Relaxed surfaces of Sc6SbSe3 (P21/m)

Miller indices refer to the conventional cell with roughly a = 11.2 Å, b = 3.9 Å, c = 11.5 Å, beta = 115.9°. A slab's termination, or an adsorbate's site, needn't be the most stable one. Unless it was free, the lattice is the bulk crystal's, which may come from another functional.

A (100) slab (2 Sb, 12 Sc and 6 Se atoms), relaxed in RPBE:
20
Lattice="3.8955 0 0 0 11.5795 0 0 0 24.61" pbc="T T F"
Se 0.974 5.181 7.325
Sc 0.974 2.634 7.632
Sc 0.974 7.231 8.923
Se 2.922 1.98 9.274
Sc 2.922 4.72 9.303
Se 0.974 9.434 10.461
Sc 2.922 11.256 10.556
Sc 0.974 2.382 11.214
Sb 0.974 5.449 11.447
Sc 2.922 7.749 11.542
Sc 0.974 10.432 13.068
Sb 2.922 1.152 13.163
Sc 2.922 4.219 13.396
Sc 0.974 6.924 14.054
Se 2.922 8.746 14.149
Sc 0.974 1.881 15.307
Se 0.974 4.62 15.336
Sc 2.922 10.949 15.687
Sc 2.922 3.967 16.978
Se 2.922 1.42 17.285

A (100) slab with N added as an adsorbate (1 N, 4 Sb, 24 Sc and 12 Se atoms), relaxed in RPBE with the first 26 atoms held:
41
Lattice="7.7911 0 0 0 11.5795 0 0 0 24.61" pbc="T T F"
Se 0.974 5.181 6.075
Se 4.869 5.181 6.075
Sc 0.974 2.634 6.382
Sc 4.869 2.634 6.382
Sc 0.974 7.231 7.673
Sc 4.869 7.231 7.673
Se 2.922 1.98 8.024
Se 6.817 1.98 8.024
Sc 2.922 4.72 8.053
Sc 6.817 4.72 8.053
Se 0.974 9.434 9.211
Se 4.869 9.434 9.211
Sc 2.922 11.256 9.306
Sc 6.817 11.256 9.306
Sc 0.974 2.382 9.964
Sc 4.869 2.382 9.964
Sb 0.974 5.449 10.197
Sb 4.869 5.449 10.197
Sc 2.922 7.749 10.292
Sc 6.817 7.749 10.292
Sc 0.974 10.432 11.818
Sc 4.869 10.432 11.818
Sb 2.922 1.152 11.913
Sb 6.817 1.152 11.913
Sc 2.922 4.219 12.146
Sc 6.817 4.219 12.146
Sc 0.974 6.856 12.829
Sc 4.869 6.894 12.796
Se 2.934 8.695 12.905
Se 6.804 8.695 12.905
Sc 4.869 1.82 14.041
Se 4.869 4.544 13.95
N 0.974 11.135 14.028
Sc 0.974 1.742 14.14
Se 0.974 4.573 14.285
Sc 2.872 10.874 14.511
Sc 6.867 10.874 14.511
Sc 3.16 3.953 15.782
Sc 6.579 3.953 15.782
Se 2.966 1.413 16.1
Se 6.772 1.413 16.1

A (100) slab (4 Sb, 24 Sc and 12 Se atoms), relaxed in RPBE with the first 26 atoms held:
40
Lattice="7.7911 0 0 0 11.5795 0 0 0 24.61" pbc="T T F"
Se 0.974 5.181 6.075
Se 4.869 5.181 6.075
Sc 0.974 2.634 6.382
Sc 4.869 2.634 6.382
Sc 0.974 7.231 7.673
Sc 4.869 7.231 7.673
Se 2.922 1.98 8.024
Se 6.817 1.98 8.024
Sc 2.922 4.72 8.053
Sc 6.817 4.72 8.053
Se 0.974 9.434 9.211
Se 4.869 9.434 9.211
Sc 2.922 11.256 9.306
Sc 6.817 11.256 9.306
Sc 0.974 2.382 9.964
Sc 4.869 2.382 9.964
Sb 0.974 5.449 10.197
Sb 4.869 5.449 10.197
Sc 2.922 7.749 10.292
Sc 6.817 7.749 10.292
Sc 0.974 10.432 11.818
Sc 4.869 10.432 11.818
Sb 2.922 1.152 11.913
Sb 6.817 1.152 11.913
Sc 2.922 4.219 12.146
Sc 6.817 4.219 12.146
Sc 0.974 6.89 12.827
Sc 4.869 6.959 12.788
Se 2.903 8.75 12.901
Se 6.836 8.75 12.901
Se 4.869 4.618 13.946
Sc 4.869 1.888 14.038
Sc 0.974 1.892 14.064
Se 0.974 4.637 14.283
Sc 2.949 10.95 14.44
Sc 6.79 10.95 14.44
Sc 3.15 3.976 15.759
Sc 6.588 3.976 15.759
Se 2.915 1.426 16.035
Se 6.823 1.426 16.035

A (100) slab with H added as an adsorbate (1 H, 4 Sb, 24 Sc and 12 Se atoms), relaxed in RPBE with the first 26 atoms held:
41
Lattice="7.7911 0 0 0 11.5795 0 0 0 24.61" pbc="T T F"
Se 0.974 5.181 6.075
Se 4.869 5.181 6.075
Sc 0.974 2.634 6.382
Sc 4.869 2.634 6.382
Sc 0.974 7.231 7.673
Sc 4.869 7.231 7.673
Se 2.922 1.98 8.024
Se 6.817 1.98 8.024
Sc 2.922 4.72 8.053
Sc 6.817 4.72 8.053
Se 0.974 9.434 9.211
Se 4.869 9.434 9.211
Sc 2.922 11.256 9.306
Sc 6.817 11.256 9.306
Sc 0.974 2.382 9.964
Sc 4.869 2.382 9.964
Sb 0.974 5.449 10.197
Sb 4.869 5.449 10.197
Sc 2.922 7.749 10.292
Sc 6.817 7.749 10.292
Sc 0.974 10.432 11.818
Sc 4.869 10.432 11.818
Sb 2.922 1.152 11.913
Sb 6.817 1.152 11.913
Sc 2.922 4.219 12.146
Sc 6.817 4.219 12.146
Sc 4.869 6.887 12.845
Sc 0.974 6.961 12.782
Se 2.941 8.754 12.907
Se 6.798 8.754 12.907
Se 0.974 4.601 13.899
Sc 0.974 1.898 14.017
Sc 4.869 1.924 14.062
Se 4.869 4.679 14.414
Sc 2.912 10.966 14.434
Sc 6.827 10.966 14.434
Sc 2.584 4.016 15.821
Sc 7.155 4.016 15.821
Se 2.915 1.461 16.015
Se 6.824 1.461 16.015
H 0.974 4.582 16.958

A (100) slab with H added as an adsorbate (1 H, 4 Sb, 24 Sc and 12 Se atoms), relaxed in RPBE with the first 26 atoms held:
41
Lattice="7.7911 0 0 0 11.5795 0 0 0 24.61" pbc="T T F"
Se 0.974 5.181 6.075
Se 4.869 5.181 6.075
Sc 0.974 2.634 6.382
Sc 4.869 2.634 6.382
Sc 0.974 7.231 7.673
Sc 4.869 7.231 7.673
Se 2.922 1.98 8.024
Se 6.817 1.98 8.024
Sc 2.922 4.72 8.053
Sc 6.817 4.72 8.053
Se 0.974 9.434 9.211
Se 4.869 9.434 9.211
Sc 2.922 11.256 9.306
Sc 6.817 11.256 9.306
Sc 0.974 2.382 9.964
Sc 4.869 2.382 9.964
Sb 0.974 5.449 10.197
Sb 4.869 5.449 10.197
Sc 2.922 7.749 10.292
Sc 6.817 7.749 10.292
Sc 0.974 10.432 11.818
Sc 4.869 10.432 11.818
Sb 2.922 1.152 11.913
Sb 6.817 1.152 11.913
Sc 2.922 4.219 12.146
Sc 6.817 4.219 12.146
Sc 0.975 6.937 12.774
Sc 4.868 6.905 12.828
Se 2.921 8.749 12.906
Se 6.817 8.748 12.906
Se 0.974 4.602 13.965
H 0.974 11.219 13.995
Sc 0.974 1.848 14.057
Sc 4.87 1.912 14.073
Se 4.869 4.657 14.265
Sc 3.037 10.973 14.401
Sc 6.702 10.973 14.401
Sc 2.713 3.946 15.761
Sc 7.026 3.946 15.761
Se 2.926 1.404 16.052
Se 6.813 1.404 16.052

A (100) slab with H added as an adsorbate (1 H, 4 Sb, 24 Sc and 12 Se atoms), relaxed in RPBE with the first 26 atoms held:
41
Lattice="7.7911 0 0 0 11.5795 0 0 0 24.61" pbc="T T F"
Se 0.974 5.181 6.075
Se 4.869 5.181 6.075
Sc 0.974 2.634 6.382
Sc 4.869 2.634 6.382
Sc 0.974 7.231 7.673
Sc 4.869 7.231 7.673
Se 2.922 1.98 8.024
Se 6.817 1.98 8.024
Sc 2.922 4.72 8.053
Sc 6.817 4.72 8.053
Se 0.974 9.434 9.211
Se 4.869 9.434 9.211
Sc 2.922 11.256 9.306
Sc 6.817 11.256 9.306
Sc 0.974 2.382 9.964
Sc 4.869 2.382 9.964
Sb 0.974 5.449 10.197
Sb 4.869 5.449 10.197
Sc 2.922 7.749 10.292
Sc 6.817 7.749 10.292
Sc 0.974 10.432 11.818
Sc 4.869 10.432 11.818
Sb 2.922 1.152 11.913
Sb 6.817 1.152 11.913
Sc 2.922 4.219 12.146
Sc 6.817 4.219 12.146
Sc 0.97 6.924 12.806
Sc 4.873 6.924 12.806
Se 2.922 8.746 12.905
Se 6.817 8.757 12.903
Sc 0.988 1.874 14.047
Sc 4.856 1.874 14.047
Se 0.956 4.607 14.09
Se 4.887 4.607 14.09
Sc 2.922 10.949 14.443
Sc 6.817 10.96 14.45
Sc 2.922 3.985 15.687
Sc 6.817 4.071 15.83
Se 2.922 1.448 16.02
Se 6.817 1.474 16.002
H 6.817 5.18 17.363

A (100) slab with OH added as an adsorbate (1 H, 1 O, 4 Sb, 24 Sc and 12 Se atoms), relaxed in RPBE with the first 26 atoms held:
42
Lattice="7.7911 0 0 0 11.5795 0 0 0 24.61" pbc="T T F"
Se 0.974 5.181 6.075
Se 4.869 5.181 6.075
Sc 0.974 2.634 6.382
Sc 4.869 2.634 6.382
Sc 0.974 7.231 7.673
Sc 4.869 7.231 7.673
Se 2.922 1.98 8.024
Se 6.817 1.98 8.024
Sc 2.922 4.72 8.053
Sc 6.817 4.72 8.053
Se 0.974 9.434 9.211
Se 4.869 9.434 9.211
Sc 2.922 11.256 9.306
Sc 6.817 11.256 9.306
Sc 0.974 2.382 9.964
Sc 4.869 2.382 9.964
Sb 0.974 5.449 10.197
Sb 4.869 5.449 10.197
Sc 2.922 7.749 10.292
Sc 6.817 7.749 10.292
Sc 0.974 10.432 11.818
Sc 4.869 10.432 11.818
Sb 2.922 1.152 11.913
Sb 6.817 1.152 11.913
Sc 2.922 4.219 12.146
Sc 6.817 4.219 12.146
Sc 4.869 6.877 12.849
Sc 0.974 6.962 12.774
Se 2.944 8.751 12.906
Se 6.795 8.751 12.906
Se 0.974 4.604 13.904
Sc 0.974 1.895 14.014
Sc 4.869 1.917 14.063
Se 4.869 4.668 14.426
Sc 2.906 10.963 14.434
Sc 6.832 10.963 14.434
Sc 2.57 4.012 15.842
Sc 7.168 4.012 15.842
Se 2.92 1.454 16.026
Se 6.819 1.454 16.026
O 0.974 4.61 17.164
H 0.974 4.417 18.113

A (100) slab with OH added as an adsorbate (1 H, 1 O, 4 Sb, 24 Sc and 12 Se atoms), relaxed in RPBE with the first 26 atoms held:
42
Lattice="7.7911 0 0 0 11.5795 0 0 0 24.61" pbc="T T F"
Se 0.974 5.181 6.075
Se 4.869 5.181 6.075
Sc 0.974 2.634 6.382
Sc 4.869 2.634 6.382
Sc 0.974 7.231 7.673
Sc 4.869 7.231 7.673
Se 2.922 1.98 8.024
Se 6.817 1.98 8.024
Sc 2.922 4.72 8.053
Sc 6.817 4.72 8.053
Se 0.974 9.434 9.211
Se 4.869 9.434 9.211
Sc 2.922 11.256 9.306
Sc 6.817 11.256 9.306
Sc 0.974 2.382 9.964
Sc 4.869 2.382 9.964
Sb 0.974 5.449 10.197
Sb 4.869 5.449 10.197
Sc 2.922 7.749 10.292
Sc 6.817 7.749 10.292
Sc 0.974 10.432 11.818
Sc 4.869 10.432 11.818
Sb 2.922 1.152 11.913
Sb 6.817 1.152 11.913
Sc 2.922 4.219 12.146
Sc 6.817 4.219 12.146
Sc 0.973 6.923 12.808
Sc 4.87 6.923 12.808
Se 6.817 8.749 12.904
Se 2.922 8.755 12.905
Sc 0.962 1.878 14.045
Sc 4.882 1.878 14.045
Se 1.019 4.607 14.097
Se 4.825 4.607 14.097
Sc 2.922 10.964 14.445
Sc 6.817 10.955 14.441
Sc 6.817 3.997 15.64
Sc 2.922 4.081 15.905
Se 2.922 1.472 16.006
Se 6.817 1.458 16.018
O 2.922 5.076 17.533
H 2.922 5.33 18.461
